Relaxed point defects in Sc4Pt2GeAs (Pm)

Each is one defect in a periodic cell, named by the atoms that it adds and removes. Nearby atoms may have rearranged, and its site needn't be the most stable one. Unless it was free, the lattice is the bulk crystal's, which may come from another functional.

One interstitial H atom (As4Ge4HPt8Sc16), relaxed in r2SCAN with the lattice free:
33
Lattice="0 -8.1875 0 -2.9751 20.4686 -6.8474 4.9518 20.4686 -13.6516" pbc="T T T"
H 1.741 32.764 -19.637
Sc 2.004 28.671 -17.56
Sc 2.025 32.764 -17.523
Pt 2.102 22.537 -15.692
Pt 2.102 26.617 -15.692
Ge 3.787 20.483 -15.35
Ge 3.694 24.577 -14.808
Sc 0.93 24.577 -14.315
Sc 1.006 28.671 -14.272
Sc 3.648 14.083 -13.112
Sc 3.648 18.696 -13.112
As 0.767 18.438 -12.291
As 0.767 22.529 -12.291
Pt 2.561 16.389 -11.914
Pt 2.307 20.483 -11.536
Sc -0.319 16.389 -10.663
Sc -0.448 20.483 -10.532
Sc 2.44 10.163 -9.842
Sc 2.44 14.428 -9.842
Pt -0.346 14.369 -8.762
Pt -0.346 18.41 -8.762
Ge 1.297 8.202 -8.204
Ge 1.255 12.296 -8.173
Sc -1.568 12.296 -7.367
Sc -1.482 16.389 -7.338
Sc 1.11 6.245 -6.215
Sc 1.11 10.159 -6.215
As -1.638 10.223 -5.383
As -1.638 14.369 -5.383
Pt 0.054 4.108 -4.884
Pt -0.05 8.202 -4.584
Sc 0.026 2.225 -2.928
Sc 0.026 5.992 -2.928
